Relaxed structures from a DFT study of the reaction SiH4* → SiH3* + H* on Mo(110) precovered with 10.7 F per nm²

They can include metastable forms and reference structures, such as a clean host or a free molecule. Learned potentials proposed many of the starting structures, and made any amorphous part.

A slab (F12Mo64), relaxed in rev-vdW-DF2 with the first 32 atoms held:
76
Lattice="10.9074 0 0 -3.6358 10.2836 0 0 0 22.5" pbc="T T F"
Mo 0 0 6
Mo 2.727 0 6
Mo 5.454 0 6
Mo 8.181 0 6
Mo -0.909 2.571 6
Mo 1.818 2.571 6
Mo 4.545 2.571 6
Mo 7.272 2.571 6
Mo -1.818 5.142 6
Mo 0.909 5.142 6
Mo 3.636 5.142 6
Mo 6.363 5.142 6
Mo -2.727 7.713 6
Mo 0 7.713 6
Mo 2.727 7.713 6
Mo 5.454 7.713 6
Mo 0.909 1.285 8.226
Mo 3.636 1.285 8.226
Mo 6.363 1.285 8.226
Mo 9.089 1.285 8.226
Mo 0 3.856 8.226
Mo 2.727 3.856 8.226
Mo 5.454 3.856 8.226
Mo 8.181 3.856 8.226
Mo -0.909 6.427 8.226
Mo 1.818 6.427 8.226
Mo 4.545 6.427 8.226
Mo 7.272 6.427 8.226
Mo -1.818 8.998 8.226
Mo 0.909 8.998 8.226
Mo 3.636 8.998 8.226
Mo 6.363 8.998 8.226
Mo 5.44 0.008 10.415
Mo 8.17 0.011 10.423
Mo 10.891 0.014 10.413
Mo -1.778 5.13 10.427
Mo 0.929 5.135 10.416
Mo 6.391 5.14 10.422
Mo -2.714 7.721 10.427
Mo 5.454 7.723 10.444
Mo -0.92 10.281 10.425
Mo 4.554 2.555 10.55
Mo 3.663 5.155 10.458
Mo 0.026 7.702 10.46
Mo 2.74 7.701 10.494
Mo 1.818 2.57 10.57
Mo 7.279 2.568 10.566
Mo 9.994 2.571 10.579
Mo 7.347 6.395 12.508
Mo 2.66 3.918 12.635
Mo -0.768 6.38 12.567
Mo 1.952 6.388 12.635
Mo 6.353 8.905 12.572
Mo -1.978 8.998 12.556
Mo 0.815 9.03 12.584
Mo 3.531 9.048 12.604
Mo 0.921 1.091 12.717
Mo 9.099 1.126 12.69
Mo 5.467 3.994 12.696
Mo 4.768 6.352 12.709
Mo 3.672 1.09 12.765
Mo 6.393 1.093 12.76
Mo -0.017 4.033 12.757
Mo 8.191 4.034 12.776
F -0.711 8.117 14.024
F 4.042 3.396 14.106
F 2.059 8.192 14.055
F 4.861 8.316 14.075
F 3.342 6.01 14.222
F 2.316 1.177 14.318
F 7.817 1.303 14.3
F -0.418 1.382 14.25
F 1.343 3.704 14.272
F 6.765 3.661 14.273
F 9.508 3.818 14.344
F 5.092 1.094 14.354
